Relaxed structures from a DFT study of the bcc Mo(110) / 2 atomic planes of hcp Ru(0001) / bcc Mo(110) junction

They can include metastable forms and reference structures, such as a clean host or a free molecule. Learned potentials proposed many of the starting structures, and made any amorphous part.

The stack (Mo140Ru30), relaxed in r2SCAN under constraints:
170
Lattice="8.1615 0 0 1.4613 11.9069 0 0 0 38" pbc="T T F"
Mo 1.51 0.425 6.5
Mo 4.529 1.276 6.5
Mo 7.548 2.126 6.5
Mo 2.406 2.977 6.5
Mo 5.425 3.827 6.5
Mo 8.444 4.678 6.5
Mo 3.302 5.528 6.5
Mo 6.321 6.379 6.5
Mo 1.179 7.229 6.5
Mo 4.198 8.08 6.5
Mo 7.217 8.93 6.5
Mo 2.075 9.781 6.5
Mo 5.094 10.631 6.5
Mo 8.113 11.482 6.5
Mo 0 0 8.739
Mo 3.019 0.85 8.739
Mo 6.038 1.701 8.739
Mo 0.896 2.551 8.739
Mo 3.915 3.402 8.739
Mo 6.935 4.252 8.739
Mo 1.792 5.103 8.739
Mo 4.811 5.953 8.739
Mo 7.831 6.804 8.739
Mo 2.688 7.654 8.739
Mo 5.708 8.505 8.739
Mo 8.727 9.355 8.739
Mo 3.584 10.206 8.739
Mo 6.604 11.056 8.739
Mo 1.511 0.422 10.982
Mo 4.529 1.269 10.979
Mo 7.55 2.122 10.98
Mo 2.405 2.969 10.984
Mo 5.42 3.822 10.971
Mo 8.443 4.681 10.97
Mo 3.304 5.53 10.977
Mo 6.323 6.384 10.97
Mo 1.183 7.232 10.979
Mo 4.201 8.082 10.981
Mo 7.221 8.935 10.974
Mo 2.079 9.784 10.988
Mo 5.096 10.625 10.989
Mo 8.113 11.479 10.976
Mo 0.008 0.002 13.226
Mo 3.02 0.839 13.226
Mo 6.041 1.696 13.216
Mo 0.888 2.56 13.211
Mo 3.893 3.381 13.207
Mo 6.91 4.251 13.186
Mo 1.786 5.094 13.195
Mo 4.806 5.95 13.199
Mo 7.835 6.835 13.196
Mo 2.707 7.677 13.22
Mo 5.724 8.5 13.231
Mo 8.74 9.357 13.231
Mo 3.59 10.193 13.236
Mo 6.603 11.041 13.218
Mo 8.389 4.709 15.342
Mo 1.472 0.442 15.42
Mo 5.364 3.77 15.41
Mo 3.32 5.55 15.399
Mo 6.31 6.393 15.442
Mo 1.204 7.231 15.438
Mo 8.09 11.507 15.396
Mo 4.512 1.262 15.474
Mo 7.577 2.173 15.515
Mo 4.23 8.056 15.529
Mo 7.311 8.94 15.534
Mo 5.106 10.579 15.485
Mo 2.406 2.953 15.554
Mo 2.159 9.771 15.569
Ru 6.509 4.304 17.524
Ru 7.839 6.562 17.538
Ru 6.452 11.382 17.529
Ru 9.258 11.429 17.539
Ru 1.032 4.205 17.575
Ru 3.712 4.206 17.583
Ru 3.76 11.332 17.62
Ru 6.338 1.703 17.725
Ru 4.996 6.445 17.674
Ru 2.339 6.494 17.708
Ru 1.002 1.688 17.83
Ru 9.143 8.833 17.767
Ru 3.643 1.707 17.946
Ru 6.319 8.816 17.888
Ru 3.669 8.835 17.969
Ru 5.156 3.214 19.539
Ru 7.796 3.195 19.518
Ru 7.83 10.326 19.5
Ru 2.355 3.197 19.7
Ru 2.316 10.333 19.675
Ru 5.171 10.328 19.711
Ru 7.726 0.687 19.842
Ru 0.969 5.514 19.763
Ru 6.481 5.603 19.778
Ru 2.231 0.583 19.933
Ru 5.038 0.671 19.922
Ru 3.667 5.48 19.923
Ru 4.984 7.743 19.942
Ru 2.266 7.799 19.899
Ru 7.77 7.832 19.859
Mo 1.208 2.352 21.905
Mo 4.223 3.215 21.928
Mo 7.309 4.088 21.938
Mo 9.11 9.184 21.894
Mo 6.412 1.572 21.952
Mo 2.156 4.902 22.021
Mo 5.217 5.75 22.032
Mo 6.159 8.374 22.035
Mo 3.952 9.98 21.951
Mo 7.017 10.885 21.989
Mo 3.438 0.651 22.064
Mo 8.208 6.595 22.06
Mo 3.148 7.439 22.117
Mo 1.887 11.698 22.058
Mo 1.899 0.236 24.242
Mo 4.925 1.108 24.241
Mo 7.935 1.951 24.226
Mo 2.785 2.79 24.233
Mo 5.803 3.645 24.233
Mo 0.659 4.466 24.243
Mo 5.487 10.45 24.243
Mo 8.505 11.306 24.234
Mo 3.692 5.315 24.268
Mo 6.722 6.198 24.265
Mo 1.581 7.05 24.263
Mo 4.617 7.899 24.275
Mo 7.633 8.76 24.25
Mo 2.477 9.585 24.251
Mo 3.413 0.668 26.487
Mo 6.429 1.522 26.473
Mo 1.285 2.363 26.477
Mo 4.306 3.213 26.489
Mo 7.326 4.065 26.481
Mo 2.183 4.916 26.485
Mo 5.203 5.764 26.492
Mo 8.223 6.617 26.486
Mo 3.084 7.467 26.494
Mo 6.106 8.326 26.49
Mo 9.121 9.178 26.477
Mo 3.977 10.025 26.484
Mo 6.997 10.879 26.482
Mo 1.854 11.726 26.481
Mo 1.903 0.243 28.724
Mo 4.922 1.093 28.724
Mo 7.942 1.944 28.724
Mo 2.799 2.794 28.724
Mo 5.818 3.645 28.724
Mo 0.676 4.495 28.724
Mo 3.695 5.346 28.724
Mo 6.715 6.196 28.724
Mo 1.572 7.047 28.724
Mo 4.591 7.897 28.724
Mo 7.611 8.747 28.724
Mo 2.468 9.598 28.724
Mo 5.488 10.448 28.724
Mo 8.507 11.299 28.724
Mo 3.413 0.668 30.964
Mo 6.432 1.518 30.964
Mo 1.29 2.369 30.964
Mo 4.309 3.219 30.964
Mo 7.328 4.07 30.964
Mo 2.186 4.92 30.964
Mo 5.205 5.771 30.964
Mo 8.224 6.621 30.964
Mo 3.082 7.472 30.964
Mo 6.101 8.322 30.964
Mo 9.12 9.173 30.964
Mo 3.978 10.023 30.964
Mo 6.997 10.874 30.964
Mo 1.855 11.724 30.964

The stack (Mo140Ru30), relaxed in r2SCAN under constraints:
170
Lattice="8.1615 0 0 1.4613 11.9069 0 0 0 38" pbc="T T F"
Mo 1.51 0.425 6.5
Mo 4.529 1.276 6.5
Mo 7.548 2.126 6.5
Mo 2.406 2.977 6.5
Mo 5.425 3.827 6.5
Mo 8.444 4.678 6.5
Mo 3.302 5.528 6.5
Mo 6.321 6.379 6.5
Mo 1.179 7.229 6.5
Mo 4.198 8.08 6.5
Mo 7.217 8.93 6.5
Mo 2.075 9.781 6.5
Mo 5.094 10.631 6.5
Mo 8.113 11.482 6.5
Mo 0 0 8.739
Mo 3.019 0.85 8.739
Mo 6.038 1.701 8.739
Mo 0.896 2.551 8.739
Mo 3.915 3.402 8.739
Mo 6.935 4.252 8.739
Mo 1.792 5.103 8.739
Mo 4.811 5.953 8.739
Mo 7.831 6.804 8.739
Mo 2.688 7.654 8.739
Mo 5.708 8.505 8.739
Mo 8.727 9.355 8.739
Mo 3.584 10.206 8.739
Mo 6.604 11.056 8.739
Mo 1.51 0.423 10.978
Mo 4.529 1.271 10.985
Mo 7.547 2.121 10.975
Mo 2.406 2.971 10.985
Mo 5.422 3.819 10.98
Mo 8.439 4.677 10.967
Mo 3.301 5.533 10.975
Mo 6.324 6.381 10.977
Mo 1.181 7.235 10.974
Mo 4.2 8.085 10.982
Mo 7.22 8.935 10.978
Mo 2.08 9.787 10.98
Mo 5.098 10.632 10.993
Mo 8.114 11.477 10.984
Mo -0.001 0.001 13.214
Mo 3.029 0.849 13.236
Mo 6.038 1.691 13.227
Mo 0.893 2.554 13.208
Mo 3.903 3.4 13.217
Mo 6.912 4.233 13.196
Mo 1.777 5.106 13.197
Mo 4.806 5.944 13.19
Mo 7.834 6.814 13.199
Mo 2.699 7.688 13.21
Mo 5.723 8.517 13.222
Mo 8.747 9.353 13.233
Mo 3.597 10.209 13.234
Mo 6.603 11.042 13.236
Mo 1.488 0.463 15.391
Mo 8.374 4.662 15.372
Mo 3.292 5.555 15.371
Mo 6.331 6.404 15.395
Mo 8.102 11.445 15.432
Mo 4.488 1.278 15.476
Mo 7.545 2.141 15.49
Mo 2.423 3.017 15.546
Mo 5.384 3.791 15.492
Mo 1.197 7.25 15.462
Mo 4.203 8.066 15.47
Mo 7.274 8.903 15.53
Mo 2.166 9.82 15.523
Mo 5.166 10.57 15.58
Ru 7.936 0.05 17.51
Ru 6.639 4.744 17.526
Ru 1.276 4.816 17.542
Ru 3.904 4.691 17.62
Ru 7.913 7.014 17.613
Ru 2.6 7.075 17.614
Ru 6.648 11.836 17.602
Ru 3.976 11.896 17.58
Ru 1.156 2.22 17.704
Ru 5.211 6.939 17.706
Ru 3.915 9.343 17.841
Ru 9.249 9.332 17.782
Ru 3.869 2.197 17.942
Ru 6.495 2.214 17.855
Ru 6.54 9.342 17.989
Ru 8.029 3.71 19.474
Ru 2.539 10.855 19.52
Ru 2.493 3.71 19.621
Ru 8.074 10.839 19.608
Ru 5.32 3.721 19.68
Ru 3.808 5.977 19.848
Ru 6.656 6.039 19.849
Ru 1.196 6.114 19.757
Ru 2.503 8.361 19.843
Ru 5.252 10.833 19.758
Ru 2.432 1.156 19.882
Ru 7.921 1.216 19.861
Ru 5.132 8.237 19.92
Ru 7.93 8.309 19.936
Ru 5.172 1.096 19.952
Mo 1.242 2.482 21.883
Mo 4.242 3.232 21.939
Mo 7.295 4.148 21.933
Mo 3.984 10.035 21.917
Mo 6.467 1.607 22.031
Mo 2.204 4.985 21.992
Mo 5.21 5.802 22
Mo 9.185 9.261 21.971
Mo 7.023 10.911 21.972
Mo 1.919 11.774 21.987
Mo 3.458 0.682 22.072
Mo 8.238 6.648 22.068
Mo 3.115 7.497 22.092
Mo 6.195 8.389 22.091
Mo 1.917 0.296 24.226
Mo 4.947 1.144 24.249
Mo 7.966 2.01 24.227
Mo 2.81 2.843 24.229
Mo 5.822 3.699 24.229
Mo 0.684 4.534 24.241
Mo 2.505 9.651 24.246
Mo 8.531 11.361 24.235
Mo 3.708 5.364 24.253
Mo 6.735 6.238 24.264
Mo 1.602 7.108 24.272
Mo 4.631 7.946 24.266
Mo 7.657 8.819 24.267
Mo 5.514 10.497 24.254
Mo 3.436 0.722 26.485
Mo 6.455 1.575 26.479
Mo 1.31 2.42 26.47
Mo 4.327 3.265 26.483
Mo 7.349 4.117 26.485
Mo 2.207 4.967 26.482
Mo 5.227 5.817 26.489
Mo 8.245 6.671 26.486
Mo 3.107 7.519 26.488
Mo 6.13 8.375 26.496
Mo 9.147 9.232 26.483
Mo 4.001 10.081 26.478
Mo 7.022 10.931 26.488
Mo 1.878 11.781 26.478
Mo 1.927 0.295 28.724
Mo 4.946 1.145 28.724
Mo 7.965 1.996 28.724
Mo 2.823 2.846 28.724
Mo 5.842 3.697 28.724
Mo 0.7 4.547 28.724
Mo 3.719 5.398 28.724
Mo 6.738 6.248 28.724
Mo 1.596 7.099 28.724
Mo 4.615 7.949 28.724
Mo 7.634 8.799 28.724
Mo 2.492 9.65 28.724
Mo 5.511 10.5 28.724
Mo 8.53 11.351 28.724
Mo 3.436 0.72 30.963
Mo 6.456 1.57 30.963
Mo 1.313 2.421 30.963
Mo 4.332 3.271 30.963
Mo 7.352 4.122 30.963
Mo 2.209 4.972 30.963
Mo 5.229 5.823 30.963
Mo 8.248 6.673 30.963
Mo 3.105 7.524 30.963
Mo 6.125 8.374 30.963
Mo 9.144 9.225 30.963
Mo 4.002 10.075 30.963
Mo 7.021 10.926 30.963
Mo 1.878 11.776 30.963

The stack (Mo140Ru30), relaxed in r2SCAN under constraints:
170
Lattice="8.1615 0 0 1.4613 11.9069 0 0 0 38" pbc="T T F"
Mo 1.51 0.425 6.5
Mo 4.529 1.276 6.5
Mo 7.548 2.126 6.5
Mo 2.406 2.977 6.5
Mo 5.425 3.827 6.5
Mo 8.444 4.678 6.5
Mo 3.302 5.528 6.5
Mo 6.321 6.379 6.5
Mo 1.179 7.229 6.5
Mo 4.198 8.08 6.5
Mo 7.217 8.93 6.5
Mo 2.075 9.781 6.5
Mo 5.094 10.631 6.5
Mo 8.113 11.482 6.5
Mo 0 0 8.739
Mo 3.019 0.85 8.739
Mo 6.038 1.701 8.739
Mo 0.896 2.551 8.739
Mo 3.915 3.402 8.739
Mo 6.935 4.252 8.739
Mo 1.792 5.103 8.739
Mo 4.811 5.953 8.739
Mo 7.831 6.804 8.739
Mo 2.688 7.654 8.739
Mo 5.708 8.505 8.739
Mo 8.727 9.355 8.739
Mo 3.584 10.206 8.739
Mo 6.604 11.056 8.739
Mo 1.514 0.423 10.981
Mo 4.53 1.275 10.977
Mo 7.548 2.126 10.981
Mo 2.407 2.973 10.975
Mo 5.428 3.827 10.989
Mo 8.44 4.676 10.988
Mo 3.3 5.524 10.971
Mo 6.319 6.382 10.983
Mo 1.179 7.231 10.978
Mo 4.199 8.08 10.978
Mo 7.218 8.932 10.983
Mo 2.078 9.782 10.973
Mo 5.099 10.632 10.976
Mo 8.114 11.484 10.981
Mo 3.033 0.844 13.207
Mo 6.054 1.702 13.23
Mo 0.904 2.541 13.217
Mo 3.922 3.398 13.216
Mo 6.929 4.253 13.228
Mo 1.776 5.082 13.202
Mo 4.796 5.959 13.216
Mo 7.817 6.805 13.215
Mo 2.691 7.65 13.197
Mo 5.704 8.531 13.231
Mo 8.719 9.365 13.215
Mo 3.599 10.196 13.213
Mo 6.612 11.056 13.234
Mo 1.464 11.893 13.212
Mo 1.549 0.406 15.422
Mo 4.538 1.298 15.412
Mo 3.231 5.476 15.393
Mo 6.294 6.448 15.43
Mo 1.182 7.251 15.382
Mo 2.114 9.773 15.426
Mo 7.553 2.089 15.475
Mo 2.418 2.946 15.49
Mo 5.455 3.874 15.509
Mo 8.417 4.62 15.498
Mo 4.177 8.097 15.497
Mo 7.231 8.973 15.535
Mo 5.138 10.633 15.523
Mo 8.159 11.472 15.534
Ru 1.465 5.632 17.517
Ru 0.307 0.63 17.648
Ru 3.037 0.926 17.595
Ru 5.778 1.14 17.576
Ru 6.775 5.492 17.624
Ru 4.237 5.934 17.554
Ru 8.08 7.615 17.649
Ru 3.514 10.406 17.607
Ru 4.221 3.278 17.673
Ru 2.542 7.975 17.674
Ru 8.994 10.048 17.664
Ru 7.193 3.155 17.796
Ru 5.529 8.214 17.76
Ru 6.479 10.669 17.797
Ru 1.532 3.124 17.931
Ru 2.833 4.778 19.508
Ru 5.334 4.747 19.644
Ru 7.509 9.14 19.642
Ru 8.459 11.595 19.68
Ru 4.447 0.287 19.791
Ru 5.752 2.41 19.815
Ru 8.305 4.624 19.767
Ru 1.328 6.976 19.845
Ru 4.059 7.272 19.792
Ru 2.313 9.403 19.832
Ru 4.994 9.761 19.776
Ru 3.284 11.834 19.766
Ru 8.29 1.968 19.886
Ru 2.9 2.271 19.923
Ru 6.749 6.763 19.864
Mo 4.11 3.282 21.942
Mo 7.072 4.028 21.93
Mo 1.947 4.956 21.949
Mo 5.83 8.336 21.906
Mo 8.85 9.175 21.917
Mo 6.757 10.835 21.905
Mo 1.65 11.712 21.943
Mo 6.233 1.454 22.009
Mo 1.134 2.426 22.047
Mo 4.974 5.813 21.965
Mo 7.988 6.604 22.028
Mo 2.816 7.496 22.018
Mo 3.713 10.036 22.014
Mo 3.184 0.65 22.058
Mo 1.674 0.251 24.243
Mo 4.71 1.096 24.225
Mo 7.731 1.943 24.223
Mo 2.59 2.82 24.238
Mo 5.598 3.649 24.212
Mo 8.605 4.503 24.224
Mo 3.462 5.361 24.223
Mo 6.472 6.2 24.21
Mo 1.332 7.058 24.233
Mo 4.362 7.916 24.228
Mo 7.376 8.753 24.206
Mo 2.228 9.612 24.227
Mo 5.269 10.444 24.225
Mo 8.284 11.278 24.209
Mo 3.186 0.671 26.462
Mo 6.208 1.519 26.457
Mo 1.066 2.378 26.469
Mo 4.086 3.226 26.452
Mo 7.099 4.074 26.451
Mo 1.958 4.929 26.465
Mo 4.979 5.776 26.459
Mo 7.996 6.627 26.463
Mo 2.851 7.479 26.459
Mo 5.874 8.324 26.459
Mo 8.889 9.177 26.464
Mo 3.748 10.026 26.467
Mo 6.77 10.877 26.457
Mo 1.627 11.729 26.462
Mo 1.677 0.248 28.701
Mo 4.696 1.098 28.701
Mo 7.715 1.949 28.701
Mo 2.573 2.799 28.701
Mo 5.592 3.65 28.701
Mo 8.611 4.5 28.701
Mo 3.469 5.351 28.701
Mo 6.488 6.201 28.701
Mo 1.346 7.052 28.701
Mo 4.365 7.902 28.701
Mo 7.384 8.753 28.701
Mo 2.242 9.603 28.701
Mo 5.261 10.454 28.701
Mo 8.28 11.304 28.701
Mo 3.186 0.673 30.94
Mo 6.205 1.523 30.94
Mo 1.063 2.374 30.94
Mo 4.082 3.224 30.94
Mo 7.102 4.075 30.94
Mo 1.959 4.925 30.94
Mo 4.979 5.776 30.94
Mo 7.998 6.626 30.94
Mo 2.855 7.477 30.94
Mo 5.875 8.327 30.94
Mo 8.894 9.178 30.94
Mo 3.751 10.028 30.94
Mo 6.771 10.879 30.94
Mo 1.628 11.729 30.94

The stack (Mo139Ru30), relaxed in r2SCAN under constraints:
169
Lattice="8.1615 0 0 1.4613 11.9069 0 0 0 38" pbc="T T F"
Mo 1.51 0.425 6.5
Mo 4.529 1.276 6.5
Mo 7.548 2.126 6.5
Mo 2.406 2.977 6.5
Mo 5.425 3.827 6.5
Mo 8.444 4.678 6.5
Mo 3.302 5.528 6.5
Mo 6.321 6.379 6.5
Mo 1.179 7.229 6.5
Mo 4.198 8.08 6.5
Mo 7.217 8.93 6.5
Mo 2.075 9.781 6.5
Mo 5.094 10.631 6.5
Mo 8.113 11.482 6.5
Mo 0 0 8.739
Mo 3.019 0.85 8.739
Mo 6.038 1.701 8.739
Mo 0.896 2.551 8.739
Mo 3.915 3.402 8.739
Mo 6.935 4.252 8.739
Mo 1.792 5.103 8.739
Mo 4.811 5.953 8.739
Mo 7.831 6.804 8.739
Mo 2.688 7.654 8.739
Mo 5.708 8.505 8.739
Mo 8.727 9.355 8.739
Mo 3.584 10.206 8.739
Mo 6.604 11.056 8.739
Mo 1.515 0.42 10.978
Mo 4.533 1.274 10.97
Mo 7.553 2.123 10.981
Mo 2.408 2.973 10.98
Mo 5.426 3.833 10.971
Mo 8.435 4.682 10.993
Mo 3.296 5.533 10.965
Mo 6.32 6.38 10.983
Mo 1.174 7.232 10.981
Mo 4.204 8.076 10.983
Mo 7.221 8.935 10.984
Mo 2.079 9.775 10.989
Mo 5.095 10.628 10.975
Mo 8.114 11.483 10.985
Mo 3.023 0.852 13.207
Mo 6.025 1.738 13.217
Mo 0.868 2.546 13.196
Mo 3.907 3.396 13.198
Mo 6.896 4.233 13.231
Mo 1.799 5.099 13.184
Mo 4.825 5.943 13.214
Mo 7.845 6.826 13.216
Mo 2.706 7.647 13.224
Mo 5.725 8.507 13.232
Mo 8.736 9.339 13.232
Mo 3.584 10.19 13.213
Mo 6.603 11.069 13.214
Mo 1.464 11.899 13.212
Mo 1.498 0.425 15.426
Mo 2.361 2.93 15.39
Mo 8.457 4.704 15.354
Mo 3.351 5.496 15.391
Mo 6.333 6.352 15.423
Mo 5.072 10.664 15.385
Mo 8.077 11.521 15.367
Mo 4.59 1.436 15.475
Mo 1.218 7.197 15.489
Mo 4.282 8.064 15.506
Mo 7.287 8.94 15.533
Mo 2.095 9.729 15.497
Mo 7.568 2.121 15.559
Ru 6.159 3.61 17.2
Ru 3.505 3.619 17.448
Ru 4.763 5.922 17.496
Ru 3.458 10.694 17.511
Ru 6.272 10.793 17.498
Ru 0.717 3.546 17.55
Ru 2.013 5.766 17.636
Ru 8.929 10.683 17.58
Ru 3.328 1.048 17.693
Ru 6.172 1.054 17.695
Ru 7.512 5.838 17.655
Ru 6.13 8.178 17.726
Ru 0.669 1.041 17.889
Ru 3.316 8.168 17.886
Ru 8.85 8.162 17.898
Ru 4.821 2.552 19.394
Ru 2.157 2.555 19.508
Ru 7.446 2.564 19.502
Ru 4.853 9.665 19.484
Ru 6.116 4.834 19.597
Ru 7.499 9.681 19.581
Ru 3.492 4.903 19.742
Ru 2.133 9.67 19.705
Ru 4.736 0.057 19.789
Ru 0.623 4.809 19.848
Ru 7.432 7.145 19.828
Ru 4.765 7.158 19.827
Ru 1.964 7.051 19.894
Ru 3.494 11.894 19.882
Ru 8.857 11.876 19.859
Mo 6.312 1.572 21.803
Mo 1.148 2.385 21.843
Mo 3.372 0.743 21.926
Mo 4.232 3.262 21.862
Mo 7.258 4.091 21.919
Mo 6.076 8.379 21.861
Mo 9.063 9.149 21.898
Mo 3.962 10.064 21.931
Mo 2.163 4.932 21.951
Mo 5.176 5.767 21.964
Mo 3.121 7.552 21.996
Mo 7.009 10.892 21.976
Mo 1.842 11.723 22.002
Mo 8.252 6.618 22.061
Mo 1.872 0.288 24.179
Mo 4.888 1.136 24.159
Mo 7.897 1.973 24.158
Mo 2.75 2.828 24.159
Mo 5.77 3.653 24.165
Mo 0.637 4.488 24.191
Mo 3.67 5.371 24.192
Mo 6.691 6.227 24.196
Mo 1.568 7.072 24.212
Mo 4.588 7.939 24.188
Mo 7.589 8.767 24.19
Mo 2.437 9.629 24.188
Mo 5.457 10.489 24.175
Mo 8.468 11.328 24.17
Mo 3.38 0.703 26.409
Mo 6.398 1.546 26.404
Mo 1.255 2.392 26.42
Mo 4.277 3.243 26.414
Mo 7.294 4.094 26.414
Mo 2.155 4.94 26.423
Mo 5.173 5.795 26.416
Mo 8.196 6.642 26.425
Mo 3.057 7.502 26.427
Mo 6.072 8.356 26.413
Mo 9.088 9.204 26.417
Mo 3.949 10.058 26.418
Mo 6.966 10.906 26.414
Mo 1.824 11.756 26.42
Mo 1.873 0.27 28.657
Mo 4.892 1.121 28.657
Mo 7.911 1.971 28.657
Mo 2.769 2.822 28.657
Mo 5.788 3.672 28.657
Mo 0.646 4.523 28.657
Mo 3.665 5.373 28.657
Mo 6.684 6.224 28.657
Mo 1.542 7.074 28.657
Mo 4.561 7.925 28.657
Mo 7.58 8.775 28.657
Mo 2.438 9.626 28.657
Mo 5.457 10.476 28.657
Mo 8.476 11.327 28.657
Mo 3.382 0.695 30.896
Mo 6.402 1.546 30.896
Mo 1.259 2.396 30.896
Mo 4.279 3.247 30.896
Mo 7.298 4.097 30.896
Mo 2.155 4.948 30.896
Mo 5.175 5.798 30.896
Mo 8.194 6.649 30.896
Mo 3.052 7.499 30.896
Mo 6.071 8.35 30.896
Mo 9.09 9.2 30.896
Mo 3.948 10.051 30.896
Mo 6.967 10.901 30.896
Mo 1.825 11.752 30.896

One of the parted halves (Mo70Ru30), relaxed in r2SCAN with the first 28 atoms held:
100
Lattice="8.1615 0 0 1.4613 11.9069 0 0 0 38" pbc="T T F"
Mo 1.51 0.425 6.5
Mo 4.529 1.276 6.5
Mo 7.548 2.126 6.5
Mo 2.406 2.977 6.5
Mo 5.425 3.827 6.5
Mo 8.444 4.678 6.5
Mo 3.302 5.528 6.5
Mo 6.321 6.379 6.5
Mo 1.179 7.229 6.5
Mo 4.198 8.08 6.5
Mo 7.217 8.93 6.5
Mo 2.075 9.781 6.5
Mo 5.094 10.631 6.5
Mo 8.113 11.482 6.5
Mo 0 0 8.739
Mo 3.019 0.85 8.739
Mo 6.038 1.701 8.739
Mo 0.896 2.551 8.739
Mo 3.915 3.402 8.739
Mo 6.935 4.252 8.739
Mo 1.792 5.103 8.739
Mo 4.811 5.953 8.739
Mo 7.831 6.804 8.739
Mo 2.688 7.654 8.739
Mo 5.708 8.505 8.739
Mo 8.727 9.355 8.739
Mo 3.584 10.206 8.739
Mo 6.604 11.056 8.739
Mo 1.509 0.419 10.984
Mo 4.525 1.267 10.978
Mo 7.546 2.12 10.982
Mo 2.399 2.968 10.984
Mo 5.416 3.824 10.969
Mo 8.437 4.683 10.972
Mo 3.297 5.532 10.981
Mo 6.319 6.384 10.976
Mo 1.18 7.232 10.981
Mo 4.2 8.082 10.983
Mo 7.219 8.933 10.977
Mo 2.075 9.781 10.99
Mo 5.092 10.624 10.991
Mo 8.112 11.478 10.975
Mo 3.016 0.838 13.225
Mo 6.035 1.692 13.207
Mo 0.879 2.556 13.211
Mo 3.886 3.385 13.206
Mo 6.904 4.251 13.19
Mo 1.781 5.095 13.196
Mo 4.809 5.953 13.204
Mo 7.832 6.834 13.211
Mo 2.701 7.679 13.226
Mo 5.724 8.498 13.235
Mo 8.742 9.357 13.229
Mo 3.591 10.194 13.241
Mo 6.604 11.041 13.223
Mo 1.466 11.905 13.23
Mo 8.374 4.711 15.342
Mo 1.47 0.434 15.425
Mo 5.338 3.776 15.385
Mo 3.295 5.556 15.401
Mo 8.088 11.506 15.402
Mo 4.498 1.263 15.46
Mo 7.551 2.172 15.506
Mo 2.38 2.948 15.542
Mo 6.324 6.398 15.459
Mo 1.201 7.221 15.465
Mo 4.225 8.052 15.509
Mo 7.315 8.949 15.523
Mo 5.101 10.582 15.474
Mo 2.16 9.758 15.581
Ru 6.503 4.271 17.503
Ru 1.013 4.21 17.59
Ru 3.703 4.174 17.56
Ru 6.477 11.352 17.565
Ru 9.266 11.419 17.591
Ru 6.361 1.669 17.743
Ru 7.862 6.532 17.724
Ru 3.727 11.334 17.656
Ru 1.004 1.674 17.843
Ru 4.971 6.45 17.753
Ru 2.322 6.472 17.834
Ru 6.35 8.723 17.82
Ru 9.192 8.769 17.796
Ru 3.653 1.656 17.918
Ru 3.685 8.773 17.954
Ru 5.119 3.199 19.494
Ru 7.783 3.211 19.482
Ru 7.829 10.266 19.453
Ru 2.355 3.186 19.582
Ru 2.361 10.329 19.58
Ru 5.14 10.266 19.551
Ru 6.398 5.51 19.689
Ru 0.944 5.558 19.748
Ru 5.031 0.567 19.823
Ru 7.695 0.631 19.829
Ru 3.691 5.454 19.754
Ru 2.299 0.583 19.867
Ru 5.029 7.712 19.934
Ru 7.711 7.772 19.917
Ru 2.338 7.778 19.96

One of the parted halves (Mo70), relaxed in r2SCAN with the first 28 atoms held:
70
Lattice="8.1615 0 0 1.4613 11.9069 0 0 0 38" pbc="T T F"
Mo 1.903 0.243 28.724
Mo 4.922 1.093 28.724
Mo 7.942 1.944 28.724
Mo 2.799 2.794 28.724
Mo 5.818 3.645 28.724
Mo 0.676 4.495 28.724
Mo 3.695 5.346 28.724
Mo 6.715 6.196 28.724
Mo 1.572 7.047 28.724
Mo 4.591 7.897 28.724
Mo 7.611 8.747 28.724
Mo 2.468 9.598 28.724
Mo 5.488 10.448 28.724
Mo 8.507 11.299 28.724
Mo 3.413 0.668 30.964
Mo 6.432 1.518 30.964
Mo 1.29 2.369 30.964
Mo 4.309 3.219 30.964
Mo 7.328 4.07 30.964
Mo 2.186 4.92 30.964
Mo 5.205 5.771 30.964
Mo 8.224 6.621 30.964
Mo 3.082 7.472 30.964
Mo 6.101 8.322 30.964
Mo 9.12 9.173 30.964
Mo 3.978 10.023 30.964
Mo 6.997 10.874 30.964
Mo 1.855 11.724 30.964
Mo 3.413 0.667 22.101
Mo 6.431 1.518 22.101
Mo 1.29 2.368 22.101
Mo 4.308 3.22 22.1
Mo 7.328 4.07 22.1
Mo 2.185 4.921 22.101
Mo 5.205 5.77 22.101
Mo 8.223 6.622 22.101
Mo 3.082 7.471 22.101
Mo 6.1 8.322 22.101
Mo 9.12 9.172 22.101
Mo 3.977 10.024 22.101
Mo 6.997 10.873 22.101
Mo 1.854 11.724 22.1
Mo 1.903 0.242 24.233
Mo 4.922 1.093 24.233
Mo 7.942 1.944 24.233
Mo 2.799 2.794 24.233
Mo 5.818 3.645 24.233
Mo 0.676 4.495 24.233
Mo 3.695 5.345 24.233
Mo 6.714 6.196 24.233
Mo 1.572 7.046 24.233
Mo 4.591 7.897 24.233
Mo 7.61 8.747 24.233
Mo 2.468 9.598 24.233
Mo 5.487 10.449 24.233
Mo 8.506 11.299 24.233
Mo 3.412 0.668 26.484
Mo 6.432 1.518 26.484
Mo 1.289 2.369 26.484
Mo 4.308 3.219 26.484
Mo 7.328 4.07 26.484
Mo 2.185 4.92 26.484
Mo 5.204 5.771 26.484
Mo 8.224 6.621 26.484
Mo 3.081 7.472 26.484
Mo 6.101 8.322 26.484
Mo 9.12 9.173 26.484
Mo 3.978 10.023 26.484
Mo 6.997 10.874 26.484
Mo 1.854 11.724 26.484
